Relaxed surfaces of Ca3Rb2Si4Te4O24 (R-3)

Miller indices refer to the conventional cell with roughly a = 5.0 Å, c = 64.9 Å. A slab's termination, or an adsorbate's site, needn't be the most stable one. Unless it was free, the lattice is the bulk crystal's, which may come from another functional.

A (0001) slab (3 Ca, 24 O, 2 Rb, 4 Si and 4 Te atoms), relaxed in r2SCAN+rVV10:
37
Lattice="4.9565 0 0 -2.4782 4.2924 0 0 0 36.3869" pbc="T T F"
Rb 0 0 7.968
O 3.006 0.075 9.635
O 1.04 1.651 9.635
O 3.388 2.566 9.635
Si 2.478 1.431 10.676
Te 0 2.862 10.702
O 1.85 0.087 11.72
O 3.956 1.558 11.72
O 1.629 2.647 11.72
Ca 0 0 13.2
O 0.862 1.658 14.667
O -1.474 2.717 14.667
O 0.611 4.21 14.667
Te 2.478 1.431 15.696
Si 0 2.862 15.696
O -0.862 1.657 16.725
O 1.474 2.718 16.725
O -0.612 4.21 16.725
Ca 0 0 18.193
O 3.091 0.082 19.662
O 1.004 1.575 19.662
O 3.34 2.636 19.662
Si 2.478 1.431 20.691
Te 0 2.862 20.691
O 1.867 0.082 21.72
O 3.952 1.576 21.72
O 1.616 2.635 21.72
Ca 0 0 23.187
O 0.849 1.645 24.667
O -1.478 2.734 24.667
O 0.629 4.205 24.667
Te 2.478 1.431 25.685
Si 0 2.862 25.711
O -0.91 1.726 26.752
O 1.438 2.641 26.752
O -0.528 4.217 26.752
Rb 0 0 28.419

A (11-20) slab (15 Ca, 120 O, 10 Rb, 20 Si and 20 Te atoms), relaxed in r2SCAN+rVV10 with the first 61 atoms held:
185
Lattice="8.5849 0 0 2.8616 21.6057 0 0 0 27.9082" pbc="T T F"
O 2.939 13.047 11.994
O 8.667 1.468 12.088
O 8.499 6.471 12.105
O 2.78 18.08 12.087
O 2.636 1.468 12.338
O 5.937 6.471 12.326
O 8.812 18.08 12.338
O 5.417 13.047 12.389
O 5.867 1.468 12.48
O 2.734 6.471 12.475
O 8.813 13.047 12.524
O 5.578 18.08 12.48
O 1.576 3.525 12.95
O 6.926 8.559 12.906
O 1.737 8.559 13.041
O 4.42 15.135 12.955
O 9.872 20.138 12.95
O 6.927 3.525 13.092
O 9.802 15.135 13.104
O 4.518 20.138 13.092
O 4.374 3.525 13.343
O 7.24 15.135 13.325
O 7.072 20.138 13.342
O 4.215 8.559 13.436
Ca 0 0 13.954
Te 2.862 2.497 13.954
Si 5.723 2.497 13.954
Ca 8.585 4.992 13.954
Si 2.862 7.508 13.954
Te 5.723 7.494 13.954
Rb 8.585 10.243 13.954
Rb 2.862 11.362 13.954
Te 5.723 14.112 13.954
Si 8.585 14.098 13.954
Ca 2.862 16.614 13.954
Si 5.723 19.109 13.954
Te 8.585 19.109 13.954
O 7.232 13.047 14.472
O 4.374 1.468 14.567
O 4.207 6.471 14.583
O 7.072 18.08 14.565
O 6.928 1.468 14.816
O 1.644 6.471 14.805
O 4.52 18.08 14.817
O 9.71 13.047 14.867
O 1.575 1.468 14.958
O 7.026 6.471 14.953
O 4.521 13.047 15.002
O 9.871 18.08 14.959
O 5.868 3.525 15.428
O 2.634 8.559 15.385
O 8.713 15.135 15.434
O 5.579 20.138 15.428
O 6.029 8.559 15.52
O 2.635 3.525 15.57
O 5.51 15.135 15.582
O 8.811 20.138 15.57
O 8.667 3.525 15.821
O 2.947 15.135 15.803
O 2.78 20.138 15.82
O 8.507 8.559 15.915
Rb 8.816 7.439 5.92
O 6.671 7.35 7.504
O 2.037 7.32 7.646
Rb 2.721 12.936 7.706
O 1.638 3.364 7.922
O 4.516 15.143 7.936
O 9.808 20.074 7.938
O 9.751 15.163 8.127
O 4.552 20.121 8.145
O 6.923 3.438 8.151
O 4.232 8.523 8.442
O 4.398 3.79 8.457
O 7.067 20.567 8.57
O 7.24 15.712 8.762
O 7.31 13.352 8.881
Ca 8.511 4.853 8.968
Si 2.84 7.415 8.993
Te 5.685 7.457 9.017
Ca 2.972 21.493 8.962
Te 2.919 2.764 9.054
Si 5.765 2.869 9.069
Te 5.789 14.535 9.087
Si 8.605 14.614 9.091
Ca 2.746 16.596 9.072
Te 8.531 19.466 9.068
Si 5.701 19.568 9.078
O 6.987 18.318 9.304
O 4.454 1.612 9.375
O 4.182 6.363 9.509
O 9.591 13.208 9.849
O 6.88 1.498 9.88
O 4.663 13.187 9.922
O 4.564 18.149 9.869
O 1.687 1.512 9.975
O 1.674 6.309 9.96
O 6.965 6.404 10.041
O 9.742 18.178 9.965
O 2.574 8.507 10.306
O 6.047 8.569 10.514
O 5.852 3.609 10.614
O 5.574 20.26 10.634
O 2.665 3.585 10.728
Rb 7.576 11.212 10.693
O 8.747 15.296 10.654
O 2.957 15.12 10.832
O 5.507 15.26 10.792
O 8.797 20.247 10.754
O 8.681 3.513 10.864
O 8.501 8.517 10.885
O 2.769 20.138 10.867
Rb 4.182 10.448 11.067
Ca 4.291 0.135 11.452
Si 1.435 2.495 11.481
Te 7.16 2.487 11.482
Ca 4.285 5.075 11.547
Te 1.421 7.476 11.456
Si 7.17 7.501 11.476
Si 4.306 14.093 11.511
Te 10.017 14.098 11.499
Ca 7.16 16.716 11.493
Te 4.287 19.103 11.491
Si 10.012 19.123 11.496
Si 1.435 2.483 16.412
Te 7.159 2.503 16.418
Ca 4.286 4.889 16.415
Te 1.43 7.508 16.409
Si 7.141 7.513 16.397
Si 4.276 14.104 16.432
Ca 7.161 16.531 16.361
Te 4.286 19.119 16.426
Si 10.012 19.111 16.427
Te 10.025 14.13 16.453
Ca 7.155 21.471 16.457
Rb 7.265 11.158 16.841
O 8.677 1.468 17.041
O 2.945 13.088 17.024
O 2.766 18.093 17.044
O 5.939 6.346 17.117
O 8.489 6.486 17.077
O 2.649 1.358 17.155
Rb 3.87 10.394 17.215
O 8.782 18.021 17.18
O 5.872 1.346 17.274
O 2.699 6.31 17.255
O 5.595 17.996 17.294
O 5.399 13.037 17.394
O 8.873 13.099 17.603
O 1.704 3.427 17.944
O 4.481 15.202 17.868
O 9.773 15.296 17.949
O 9.759 20.094 17.933
O 6.883 3.457 18.039
O 6.783 8.418 17.986
O 4.567 20.108 18.028
O 1.856 8.397 18.059
O 7.264 15.243 18.399
O 6.993 19.994 18.533
O 4.46 3.288 18.604
Si 5.745 2.038 18.83
Te 2.916 2.14 18.841
Ca 8.701 5.01 18.836
Si 2.841 6.992 18.817
Te 5.657 7.071 18.821
Si 5.682 18.736 18.84
Ca 8.474 0.113 18.946
Te 5.761 14.148 18.892
Si 8.607 14.19 18.915
Ca 2.936 16.752 18.94
Te 8.528 18.842 18.854
O 4.137 8.253 19.027
O 4.207 5.894 19.146
O 4.38 1.039 19.338
O 7.215 13.083 19.466
O 7.049 17.815 19.451
O 6.895 1.485 19.763
O 1.695 6.442 19.781
O 4.523 18.168 19.757
O 1.639 1.531 19.97
O 6.931 6.462 19.972
O 9.808 18.241 19.986
Rb 8.725 8.67 20.202
O 9.409 14.286 20.262
O 4.776 14.256 20.404
Rb 2.631 14.166 21.988

A (11-26) slab (15 Ca, 120 O, 10 Rb, 20 Si and 20 Te atoms), relaxed in r2SCAN+rVV10 with the first 69 atoms held:
185
Lattice="8.5849 0 0 2.8616 22.1669 0 0 0 28.6078" pbc="T T F"
Rb 7.154 10.52 12.013
O 5.51 14.387 12.028
O 4.374 2.465 12.081
O 9.871 17.398 12.079
O 2.947 14.338 12.244
Te 2.862 1.325 12.447
Si 5.723 1.325 12.447
Si 4.292 13.187 12.625
Te 10.016 13.201 12.628
O 4.374 0.186 12.814
O 6.926 7.468 12.781
O 1.737 7.438 12.912
O 2.939 12.047 12.895
Ca 8.585 3.757 13.005
O 5.579 19.298 12.997
O 6.928 0.13 13.057
O 8.811 19.266 13.136
O 1.575 0.098 13.195
Ca 7.154 15.639 13.188
O 4.215 7.35 13.297
O 5.417 11.958 13.28
O 8.813 11.928 13.411
O 2.78 19.211 13.379
Si 2.862 6.21 13.567
Te 5.723 6.196 13.564
Te 4.292 18.071 13.746
Si 10.016 18.071 13.746
O 4.207 5.058 13.948
O 5.868 1.998 14.113
O 2.78 16.932 14.111
O 1.644 5.009 14.164
Rb 8.585 8.876 14.179
O 2.635 1.967 14.252
O 7.026 4.976 14.309
O 4.42 13.866 14.299
Ca 7.154 20.505 14.304
Rb 2.862 9.966 14.429
O 9.802 13.833 14.443
O 8.812 16.875 14.356
O 8.667 1.911 14.496
O 5.578 16.844 14.495
O 7.24 13.784 14.659
Si 1.431 0.771 14.862
Te 7.154 0.771 14.862
Te 5.723 12.647 15.044
Si 8.585 12.632 15.041
O 2.634 6.914 15.196
O 2.944 21.798 15.229
O 6.029 6.884 15.328
O 7.232 11.493 15.31
Ca 4.292 3.203 15.42
O 9.872 18.744 15.413
O 5.497 21.743 15.472
Ca 2.862 15.085 15.603
O 4.518 18.712 15.551
O 8.729 21.711 15.611
O 8.507 6.795 15.713
O 9.71 11.404 15.695
O 4.521 11.374 15.827
O 7.072 18.656 15.794
Te 1.431 5.641 15.979
Si 7.154 5.656 15.983
Si 5.723 17.517 16.161
Te 8.585 17.517 16.161
O 8.499 4.504 16.364
O 1.576 1.444 16.529
O 7.072 16.377 16.527
O 5.937 4.455 16.58
Rb 4.292 8.322 16.594
O 6.685 7.493 7.287
O 1.766 6.844 7.55
Rb 8.845 9.032 8.067
O 5.484 20.397 8.093
Ca 8.9 5.015 8.271
O 4.08 8.102 8.273
O 8.9 20.276 8.279
Rb 2.683 12.795 8.573
Si 2.84 6.892 8.726
Te 5.66 7.107 8.72
O 4.237 5.809 8.877
O 2.755 18.247 8.9
O 2.781 20.613 8.872
O 5.901 2.884 9.032
O 2.379 2.804 9.08
O 4.55 14.661 9.118
Te 4.274 19.465 9.068
Si 10.005 19.497 9.106
Ca 7.279 21.325 9.272
O 7.011 5.936 9.488
O 9.723 14.71 9.462
O 9.046 18.002 9.608
O 8.586 3.232 9.734
O 1.875 5.596 9.659
O 5.399 18.037 9.683
O 7.299 12.748 9.996
Si 1.426 2.067 10.114
Te 7.113 2.067 10.104
O 2.507 7.841 10.132
O 7.233 15.122 10.096
O 8.675 0.913 10.18
Te 5.774 13.932 10.236
Ca 3.897 4.008 10.341
Si 8.582 14.016 10.33
O 5.977 7.945 10.384
Ca 2.542 16.282 10.405
O 2.555 0.734 10.645
O 8.495 7.778 10.72
O 5.917 0.693 10.751
O 9.857 19.942 10.774
O 4.602 12.505 10.894
O 9.614 12.551 10.865
O 7.058 19.744 10.938
O 4.512 19.919 10.886
Te 1.415 6.651 11.205
Si 7.126 6.695 11.163
Rb 3.955 9.751 11.255
Si 5.691 18.602 11.334
Te 8.562 18.599 11.334
O 8.462 5.579 11.614
O 1.613 2.671 11.724
O 5.898 5.566 11.734
O 7.037 17.49 11.723
O 6.917 2.572 11.902
O 4.471 17.428 11.942
Ca 2.848 21.096 11.933
O 2.762 5.517 11.963
O 8.703 14.464 11.995
O 2.744 4.378 16.613
O 8.684 13.325 16.645
O 6.976 1.414 16.666
O 4.529 16.27 16.706
Ca 2.876 19.913 16.675
O 4.409 1.352 16.885
O 5.548 13.276 16.873
O 9.833 16.172 16.883
O 2.984 13.263 16.994
Te 2.884 0.243 17.274
Si 5.755 0.24 17.274
Rb 7.491 9.091 17.353
Si 4.32 12.147 17.444
Te 10.032 12.191 17.403
O 1.833 6.291 17.743
O 6.845 6.337 17.714
O 9.796 21.09 17.721
O 7.25 21.265 17.67
O 4.451 21.067 17.834
O 2.951 11.064 17.887
O 5.53 18.15 17.856
O 8.892 18.108 17.963
Ca 8.904 2.56 18.202
O 5.47 10.897 18.223
Si 2.865 4.826 18.277
Ca 7.55 14.834 18.266
Te 5.672 4.911 18.371
O 2.772 17.929 18.428
O 4.214 3.72 18.512
O 8.94 11.001 18.476
Te 4.333 16.775 18.504
Si 10.02 16.775 18.494
O 4.148 6.094 18.612
O 6.047 0.805 18.925
O 9.572 13.246 18.949
O 2.861 15.61 18.873
O 2.4 0.84 19
O 1.723 4.132 19.146
O 4.435 12.906 19.12
Ca 7.029 19.684 19.336
O 6.896 4.181 19.49
O 9.067 16.038 19.528
Si 4.303 21.512 19.502
Te 10.034 21.544 19.54
O 5.546 15.958 19.575
O 0.107 0.595 19.707
O 7.209 13.033 19.731
O 2.942 20.396 19.736
Te 5.787 11.736 19.888
Si 8.607 11.951 19.881
Rb 8.763 6.048 20.034
O 7.366 10.74 20.335
Ca 2.546 13.827 20.336
O 5.408 20.733 20.329
Rb 2.602 9.81 20.541
O 8.824 20.612 20.514
O 9.681 11.998 21.058
O 4.762 11.349 21.321

A (2-1-13) slab (15 Ca, 120 O, 10 Rb, 20 Si and 20 Te atoms), relaxed in r2SCAN+rVV10 with the first 77 atoms held:
185
Lattice="8.5849 0 0 -1.4308 21.7473 0 0 0 29.4743" pbc="T T F"
O 5.867 1.855 12.251
Si 0 14.571 12.277
Te 5.723 14.585 12.275
O 4.215 9.009 12.393
O 7.072 18.597 12.43
O 1.576 3.953 12.483
O 6.927 3.969 12.625
Rb 2.862 11.853 12.588
Rb 0 10.742 12.716
O 4.52 18.625 12.68
O 1.286 18.642 12.821
O 4.374 3.998 12.874
O 7.232 13.586 12.911
Si 2.862 8.024 13.028
Te 5.723 8.01 13.029
O 5.579 20.739 13.053
O 0.226 20.755 13.194
Ca 0 5.524 13.314
O 1.125 13.631 13.303
O 4.521 13.646 13.437
O 2.78 20.784 13.442
Te 2.862 3.045 13.599
Si 5.723 3.045 13.599
O 0.128 15.769 13.628
O 4.207 7.065 13.771
O 5.51 15.786 13.776
Ca 0 0.565 13.883
O 1.644 7.091 13.991
O 2.947 15.812 13.996
O 7.026 7.108 14.138
Si 1.431 19.832 14.168
Te 4.292 19.832 14.168
O 4.374 2.093 14.324
O 2.634 9.231 14.329
O 6.029 9.246 14.463
Ca 7.154 17.353 14.452
O 6.928 2.122 14.572
O 1.575 2.138 14.713
Te 1.431 14.867 14.737
Si 4.292 14.853 14.739
O 5.868 4.235 14.946
O -0.078 9.291 14.856
O 2.78 18.879 14.892
O 2.635 4.251 15.087
Rb 7.154 12.135 15.05
O 0.227 18.908 15.142
Rb 4.292 11.024 15.178
O 0.082 4.28 15.336
O 5.578 18.924 15.283
O 2.939 13.868 15.373
Te 1.431 8.292 15.491
Si 7.154 8.306 15.49
O 1.287 21.022 15.515
O 4.518 21.038 15.656
Ca 4.292 5.806 15.776
O 5.417 13.913 15.765
O 0.228 13.929 15.899
O 7.072 21.066 15.904
Si 1.431 3.328 16.061
Te 7.154 3.328 16.061
O 4.42 16.052 16.09
O -0.086 7.348 16.233
O 1.217 16.069 16.238
Ca 4.292 0.847 16.345
O 5.937 7.373 16.453
O 7.24 16.094 16.458
O 2.734 7.39 16.6
Te 0 20.114 16.63
Si 5.723 20.114 16.63
O 0.082 2.376 16.786
O 6.926 9.513 16.791
O 1.737 9.529 16.925
Ca 2.862 17.635 16.914
O 2.636 2.404 17.034
O 5.867 2.42 17.175
Si 0 15.135 17.201
Te 5.723 15.15 17.199
O 4.773 3.094 7.823
O 5.491 20.086 8.084
O 0.271 20.133 8.252
Te 2.813 2.451 8.628
O 0.22 15.182 8.643
O 2.761 20.606 8.608
Rb 7.057 12.958 8.68
O 5.464 15.209 8.814
Ca -1.34 21.458 8.944
Si 5.508 2.483 9.097
O 2.427 7.506 9.124
O 6.208 7.449 9.319
O 2.958 15.795 9.317
Te 4.221 19.605 9.289
Si 1.398 19.687 9.277
Rb 4.464 9.351 9.387
O 6.879 1.639 9.492
O 4.233 1.517 9.596
Ca 7.031 16.736 9.566
O 2.688 18.49 9.676
O 1.494 1.571 9.753
Te 1.505 14.7 9.846
Si 4.316 14.769 9.838
O -0.099 8.656 9.869
O 3.014 13.489 9.872
O 2.644 3.715 10.041
O 5.821 3.712 10.165
O 0.26 18.42 10.206
O 5.453 18.454 10.312
O 0.085 3.692 10.419
Si 7.133 7.647 10.57
Te 1.37 7.702 10.572
O 1.268 20.596 10.719
O 0.358 13.484 10.845
O 5.309 13.498 10.751
O 4.499 20.614 10.847
Ca 4.321 5.394 10.956
O 7.056 20.495 10.991
Si 1.418 2.771 11.131
Te 7.212 2.787 11.195
O -0.106 6.618 11.151
O 4.446 15.669 11.293
O 1.223 15.644 11.442
O 7.25 15.521 11.497
Ca 4.24 0.335 11.63
O 6.017 6.661 11.704
O 2.663 6.786 11.721
O 6.859 8.902 11.735
Te -0.006 19.538 11.729
Si 5.716 19.561 11.735
O 0.081 1.756 11.858
O 1.771 8.984 11.909
O 2.622 1.869 12.061
Ca 2.87 17.139 12.079
O 7.065 19.165 17.349
O 1.528 4.484 17.387
O 6.868 4.591 17.418
O 4.184 9.603 17.425
O 4.498 19.141 17.503
O 1.315 19.124 17.612
O 4.349 4.603 17.766
Si 2.823 8.544 17.947
Te 5.716 8.554 17.949
O 7.239 14.186 17.884
O 5.485 21.273 17.993
O 0.29 21.273 18.096
Rb 3.015 12.156 18.208
O 1.124 14.183 18.267
Si 5.612 3.652 18.442
Rb -0.374 11.368 18.505
O 4.571 14.275 18.462
O 0.197 16.389 18.496
O 5.476 16.494 18.546
Ca -0.05 5.611 18.646
Ca 0.121 1.169 18.716
Te 2.777 3.6 18.651
O 1.579 7.447 18.684
O 4.186 7.608 18.697
O 2.71 21.286 18.65
O 6.965 7.384 18.873
O 2.971 16.501 19.02
Si 1.401 20.04 19.073
Te 4.245 20.171 19.067
O 4.384 2.725 19.239
Ca 7.219 18.042 19.416
O 1.53 2.547 19.514
O 2.448 9.545 19.452
O 6.182 9.564 19.505
O 6.86 3.221 19.569
Te 1.478 15.455 19.634
Si 4.325 15.522 19.64
O 2.772 19.18 19.741
O 6.259 4.605 19.807
O 2.656 5.01 19.862
O 0.238 19.551 20.028
O 2.94 14.478 20.329
O 5.519 19.687 20.258
Si 7.153 8.141 20.383
Te 1.377 8.191 20.377
Ca 4.503 6.13 20.455
O -0.148 9.365 20.556
O -0.071 6.988 20.723
O 5.135 15.783 20.96
O 0.481 15.721 21.118
O 6.018 7.722 21.404
O 2.621 7.773 21.625
Rb 4.444 9.873 21.655
Rb 6.921 15.644 22.712

A (1 0 -1 10) slab (9 Ca, 72 O, 6 Rb, 12 Si and 12 Te atoms), relaxed in r2SCAN+rVV10 with the first 45 atoms held:
111
Lattice="4.9565 0 0 0 25.9138 0 0 0 27.2163" pbc="T T F"
O 3.089 25.233 11.529
O 3.953 1.859 11.637
Rb 2.478 17.217 11.591
O 0.85 11.441 11.728
O 3.958 21.871 11.787
O 1.96 14.132 12.011
Si 2.478 0.922 12.085
O 3.391 19.58 12.109
O 0.612 5.762 12.214
Ca 0 23.966 12.27
O 1.616 2.445 12.522
O 1.616 8.438 12.528
Si 2.478 21.078 12.466
O 1.005 0.144 12.774
Te 0 7.455 12.907
O 1.048 20.076 12.856
O 1.849 22.685 13.015
Ca 2.478 4.584 13.093
O 3.107 12.396 13.17
Te 0 1.712 13.278
O 3.909 15.005 13.329
O 3.952 9.023 13.411
O 3.341 0.729 13.657
O 3.34 6.722 13.663
Si 2.478 14.003 13.719
Ca 0 11.115 13.915
O 4.344 3.405 13.972
Si 2.478 8.245 14.1
O 1.565 15.501 14.077
O 2.996 20.949 14.175
O 0.999 13.209 14.398
O 1.004 7.308 14.548
O 4.106 23.64 14.458
Rb 2.478 17.864 14.594
O 1.867 9.848 14.657
Te 2.478 22.67 14.844
Te 0 14.781 14.92
O 0.611 1.689 15.108
O 1.474 4.229 15.216
Rb 0 19.587 15.17
O 3.329 13.811 15.306
O 1.479 24.242 15.366
O 4.439 16.502 15.59
Si 0 3.292 15.664
O 0.913 21.95 15.687
O 0.48 23.054 7.864
O 1.317 19.584 8.114
O 1.387 25.444 8.164
O 4.311 17.614 8.474
O 2.909 3.46 8.611
Ca 2.162 21.607 8.565
Si 0.054 24.337 8.711
Rb 0.297 15.053 8.78
O 4.09 0.005 8.884
Si 0.112 18.925 8.902
O 4.034 6.034 8.999
O 3.439 23.659 9.258
O 0.392 10.22 9.39
Ca 4.908 2.14 9.502
Te 2.512 5.007 9.49
O 4.181 20.331 9.472
O 1.428 12.565 9.699
Te 2.468 25.249 9.69
O 1.465 6.61 9.762
O 0.804 4.338 10.105
Si 0.031 11.532 10.248
O 0.871 24.28 10.229
Ca 2.091 9.022 10.263
O 4.054 13.003 10.296
O 1.877 1.061 10.407
Si 4.939 5.912 10.516
O 0.545 18.626 10.565
O 3.418 10.803 10.92
O 1.602 21.296 10.875
O 3.486 4.932 11.094
O 4.372 7.496 11.068
Te 2.482 12.457 11.29
Te 4.942 20.317 11.27
Ca 2.454 0.386 15.811
O 3.062 8.083 15.792
O 4.028 10.821 15.995
Si 0.005 23.416 16.034
O 4.122 4.812 16.128
O 3.493 2.532 16.428
Te 2.45 9.788 16.497
O 3.509 22.508 16.467
O 4.332 25.11 16.496
Ca 0.041 6.992 16.641
Te 2.436 4.106 16.806
O 0.65 14.764 16.751
O 1.466 11.375 16.938
O 1.415 17.442 16.981
O 0.89 3.075 17.232
O 0.819 9.13 17.306
Si 0.004 16.311 17.285
Ca 2.765 13.216 17.444
Si 4.85 10.711 17.505
O 2.06 5.64 17.713
O 4.05 17.791 17.779
O 0.536 23.418 17.751
O 3.517 9.602 18.035
O 3.483 15.448 18.029
O 1.9 25.892 18.091
Te 0.196 25.221 18.284
O 4.448 11.998 18.362
Te 2.473 16.981 18.464
O 0.85 16.056 18.865
Rb 2.825 22.695 19.068
O 4.628 24.773 19.979
O 2.573 17.723 20.137
Rb 0.067 17.16 21.193

A (11-23) slab (15 Ca, 120 O, 10 Rb, 20 Si and 20 Te atoms), relaxed in r2SCAN+rVV10 with the first 75 atoms held:
185
Lattice="8.5849 0 0 -1.4308 21.7473 0 0 0 29.4406" pbc="T T F"
O 4.42 14.02 12.309
O 4.374 0.259 12.353
Si 2.862 6.329 12.432
Te 5.723 6.315 12.431
O 1.217 14.003 12.457
O 6.928 0.231 12.6
O 1.575 0.214 12.741
Rb 0 9.047 12.744
O 7.24 13.978 12.677
O 4.207 5.228 12.939
Rb 2.862 10.159 12.872
O 1.287 18.991 12.874
O 4.518 18.975 13.015
O 1.644 5.202 13.159
Si 0 12.876 13.183
Te 5.723 12.891 13.185
O 7.026 5.185 13.306
O 7.072 18.947 13.263
O 5.868 2.205 13.443
Ca 2.862 15.376 13.47
O 2.635 2.189 13.584
O 7.232 11.773 13.578
O 0.082 2.16 13.833
Te 0 17.855 13.754
Si 5.723 17.855 13.754
O 2.634 7.21 13.973
O 1.125 11.728 13.97
Ca 2.862 20.335 14.039
O 6.029 7.195 14.107
O 4.521 11.713 14.104
O 7.072 16.763 14.244
Si 1.431 1.068 14.323
Te 7.154 1.068 14.323
O -0.078 7.15 14.5
O 4.52 16.734 14.494
Ca 4.292 3.547 14.608
O 1.286 16.718 14.635
O 0.128 13.738 14.771
O -1.349 21.724 14.815
Te 1.431 6.033 14.893
Si 7.154 6.047 14.894
O 5.51 13.721 14.919
O 2.947 13.696 15.139
O 1.205 21.696 15.062
Rb 4.292 8.765 15.206
O 4.436 21.679 15.204
Rb 7.154 9.876 15.334
O 5.579 18.709 15.336
O -0.086 4.945 15.401
O 0.226 18.693 15.477
O 5.937 4.92 15.621
Te 1.431 12.608 15.647
Si 4.292 12.594 15.645
O 2.78 18.664 15.725
O 2.734 4.903 15.769
O 1.576 1.923 15.905
Ca 7.154 15.094 15.932
O 6.927 1.906 16.046
O 2.939 11.491 16.04
Si 1.431 17.572 16.216
Te 4.292 17.572 16.216
O 4.374 1.878 16.295
O 6.926 6.928 16.435
O 5.417 11.446 16.433
Ca 7.154 20.053 16.501
O 1.737 6.913 16.569
O 0.228 11.431 16.566
O 2.78 16.481 16.706
Te 2.862 0.786 16.785
Si 5.723 0.786 16.785
O 4.215 6.868 16.962
O 0.227 16.452 16.956
Ca 0 3.265 17.07
O 5.578 16.436 17.097
O 4.42 13.455 17.233
Rb 4.532 7.195 6.966
O 1.216 19.512 7.893
O 4.616 19.375 8.116
O 5.926 2.659 8.435
O 2.385 6.665 8.476
O 2.607 2.719 8.68
O 6.32 6.698 8.659
O 7.093 19.82 8.699
O 7.069 17.458 8.885
Te 0.008 18.685 8.956
Si 5.743 18.709 9.002
Ca 3.026 20.601 8.969
O 0.087 3.031 9.073
Rb 7.01 11.599 9.41
Te 7.198 1.907 9.479
Si 1.462 2.019 9.518
O 0.154 0.734 9.618
Ca 4.214 3.986 9.617
O -0.047 7.743 9.576
O 0.197 13.843 9.554
O 4.804 17.244 9.69
O 1.123 17.333 9.733
O 5.415 13.838 9.779
Te 1.401 6.602 9.986
Si 7.146 6.592 9.986
O 5.986 0.547 10.25
O 2.56 0.566 10.151
O -0.105 5.468 10.354
O 2.939 14.422 10.381
Ca 6.7 15.571 10.501
O 5.586 19.321 10.617
O 2.973 12.063 10.664
Te 1.464 13.297 10.728
O 0.242 19.34 10.715
O 5.981 5.351 10.805
Si 4.279 13.296 10.756
O 2.789 19.163 10.78
O 2.669 5.418 10.887
O 6.944 2.518 11.246
O 1.551 2.561 11.15
Si 1.407 18.086 11.303
Te 4.284 18.068 11.311
O 4.385 2.431 11.37
Ca 7.16 20.735 11.443
O 6.901 7.48 11.455
O 1.758 7.491 11.632
O 0.311 11.982 11.606
O 5.315 11.971 11.551
Si 5.724 1.337 11.85
O 2.751 17.023 11.828
Te 2.865 1.333 11.852
O 4.21 7.418 12.02
O 0.2 16.998 12.059
Ca -0.021 3.901 12.157
O 5.563 16.948 12.231
Si 2.855 5.776 17.312
Te 5.72 5.771 17.328
O 2.957 21.461 17.322
O 1.269 13.429 17.414
O 5.501 21.346 17.439
O 7.284 13.432 17.55
O 0.156 21.306 17.56
O 1.658 4.574 17.942
O 4.194 4.695 17.905
O 1.25 18.439 17.857
O 4.565 18.424 17.954
O 6.992 4.516 18.069
Si 0.04 12.372 18.085
Te 5.755 12.391 18.06
Rb -0.173 8.406 18.183
Rb 3.105 9.451 18.159
O 5.995 1.59 18.415
O 2.596 1.579 18.512
O 7.045 18.326 18.474
Ca 3.261 15.118 18.584
Si 5.705 17.17 18.642
O 7.263 11.331 18.671
Te 0.023 17.177 18.668
O 0.177 1.404 19.037
O 2.484 6.557 19.02
O 1.177 11.22 19.035
O 6.142 6.508 19.072
Ca 2.783 19.97 19.08
Si 1.474 0.135 19.164
Te 7.219 0.24 19.18
O 7.126 16.065 19.162
O 4.662 11.336 19.279
Ca 4.401 3.004 19.452
O 5.314 13.613 19.501
O -1.333 20.857 19.607
Si 7.124 5.04 19.688
Te 1.365 5.126 19.71
O 0.158 13.329 19.683
O 4.726 16.524 19.714
O -0.088 3.93 19.913
O 1.203 16.513 19.871
O -0.162 6.289 20.03
O 1.182 21.221 20.044
O 2.931 13.523 20.266
O 4.513 21.268 20.25
O 5.985 4.374 20.584
Te 1.505 12.259 20.58
Si 4.332 12.465 20.555
O 2.627 4.379 20.789
Ca 6.883 14.388 20.759
O 3.077 11.322 21.15
Rb 4.421 6.424 21.267
Rb 6.876 10.481 21.54
O 5.377 12.651 21.746
O 0.481 12.049 22.053
